Relaxed structures: Hf2GeAs3

In Hf2GeAs3, a fraction x of the Ge atoms was replaced by Pb. Every composition used one cell of 12 atoms with 2 of these sites, and the atoms and the lattice relaxed.

Hf2GeAs3 (P-4m2), relaxed in vdW-DF3-opt1 (Quantum ESPRESSO):
{"group": "P-4m2", "cell": {"a": 3.689, "c": 8.11}, "sites": [["As", "1b", 0.5, 0.5, 0], ["As", "2g", 0, 0.5, 0.3824], ["Ge", "1a", 0, 0, 0], ["Hf", "2g", 0, 0.5, 0.7327]]}

Hf2GeAs3 (P-4m2), relaxed in LAK (VASP):
{"group": "P-4m2", "cell": {"a": 3.725, "c": 8.257}, "sites": [["As", "1b", 0.5, 0.5, 0], ["As", "2g", 0, 0.5, 0.3825], ["Ge", "1a", 0, 0, 0], ["Hf", "2g", 0, 0.5, 0.7317]]}

Hf2GeAs3 (P-4m2), relaxed in HSE06 (our DFT code):
{"group": "P-4m2", "cell": {"a": 3.686, "c": 8.178}, "sites": [["As", "1b", 0.5, 0.5, 0], ["As", "2g", 0, 0.5, 0.3825], ["Ge", "1a", 0, 0, 0], ["Hf", "2g", 0, 0.5, 0.7319]]}

Hf2GeAs3 (P-4m2), relaxed in HISS (our DFT code):
{"group": "P-4m2", "cell": {"a": 3.671, "c": 8.164}, "sites": [["As", "1b", 0.5, 0.5, 0], ["As", "2g", 0, 0.5, 0.382], ["Ge", "1a", 0, 0, 0], ["Hf", "2g", 0, 0.5, 0.7315]]}

Hf4PbGeAs6 (I-42m), relaxed in vdW-DF3-opt1 (Quantum ESPRESSO):
{"group": "I-42m", "cell": {"a": 5.368, "c": 16.243}, "sites": [["As", "4c", 0, 0.5, 0], ["As", "8i", 0.2446, 0.2446, 0.811], ["Ge", "2b", 0, 0, 0.5], ["Hf", "8i", 0.2394, 0.2394, 0.6382], ["Pb", "2a", 0, 0, 0]]}

Hf4PbGeAs6 (I-42m), relaxed in LDA (GPAW):
{"group": "I-42m", "cell": {"a": 5.292, "c": 16.099}, "sites": [["As", "4c", 0, 0.5, 0], ["As", "8i", 0.2451, 0.2451, 0.8101], ["Ge", "2b", 0, 0, 0.5], ["Hf", "8i", 0.2403, 0.2403, 0.6377], ["Pb", "2a", 0, 0, 0]]}

Hf4PbGeAs6 (I-42m), relaxed in LAK (VASP):
{"group": "I-42m", "cell": {"a": 5.438, "c": 16.55}, "sites": [["As", "4c", 0, 0.5, 0], ["As", "8i", 0.2442, 0.2442, 0.8103], ["Ge", "2b", 0, 0, 0.5], ["Hf", "8i", 0.238, 0.238, 0.6391], ["Pb", "2a", 0, 0, 0]]}

Hf4PbGeAs6 (I-42m), relaxed in HSE06 (our DFT code):
{"group": "I-42m", "cell": {"a": 5.36, "c": 16.408}, "sites": [["As", "4c", 0, 0.5, 0], ["As", "8i", 0.2452, 0.2452, 0.8101], ["Ge", "2b", 0, 0, 0.5], ["Hf", "8i", 0.2405, 0.2405, 0.6385], ["Pb", "2a", 0, 0, 0]]}

Hf4PbGeAs6 (I-42m), relaxed in HISS (our DFT code):
{"group": "I-42m", "cell": {"a": 5.338, "c": 16.391}, "sites": [["As", "4c", 0, 0.5, 0], ["As", "8i", 0.2452, 0.2452, 0.81], ["Ge", "2b", 0, 0, 0.5], ["Hf", "8i", 0.2405, 0.2405, 0.6387], ["Pb", "2a", 0, 0, 0]]}

Hf2PbAs3 (P-4m2), relaxed in r2SCAN (our DFT code):
{"group": "P-4m2", "cell": {"a": 3.892, "c": 8.267}, "sites": [["As", "1b", 0.5, 0.5, 0], ["As", "2g", 0, 0.5, 0.3763], ["Hf", "2g", 0, 0.5, 0.7116], ["Pb", "1a", 0, 0, 0]]}

Hf2PbAs3 (P-4m2), relaxed in PBEsol (our DFT code):
{"group": "P-4m2", "cell": {"a": 3.863, "c": 8.167}, "sites": [["As", "1b", 0.5, 0.5, 0], ["As", "2g", 0, 0.5, 0.3756], ["Hf", "2g", 0, 0.5, 0.7138], ["Pb", "1a", 0, 0, 0]]}

Hf2PbAs3 (P-4m2), relaxed in vdW-DF3-opt1 (Quantum ESPRESSO):
{"group": "P-4m2", "cell": {"a": 3.883, "c": 8.178}, "sites": [["As", "1b", 0.5, 0.5, 0], ["As", "2g", 0, 0.5, 0.3747], ["Hf", "2g", 0, 0.5, 0.7134], ["Pb", "1a", 0, 0, 0]]}

Hf2PbAs3 (P-4m2), relaxed in LDA (GPAW):
{"group": "P-4m2", "cell": {"a": 3.826, "c": 8.106}, "sites": [["As", "1b", 0.5, 0.5, 0], ["As", "2g", 0, 0.5, 0.3768], ["Hf", "2g", 0, 0.5, 0.7153], ["Pb", "1a", 0, 0, 0]]}

Hf2PbAs3 (P-4m2), relaxed in HSE06 (our DFT code):
{"group": "P-4m2", "cell": {"a": 3.877, "c": 8.277}, "sites": [["As", "1b", 0.5, 0.5, 0], ["As", "2g", 0, 0.5, 0.3778], ["Hf", "2g", 0, 0.5, 0.713], ["Pb", "1a", 0, 0, 0]]}

Hf2PbAs3 (P-4m2), relaxed in HISS (our DFT code):
{"group": "P-4m2", "cell": {"a": 3.856, "c": 8.296}, "sites": [["As", "1b", 0.5, 0.5, 0], ["As", "2g", 0, 0.5, 0.3794], ["Hf", "2g", 0, 0.5, 0.7123], ["Pb", "1a", 0, 0, 0]]}
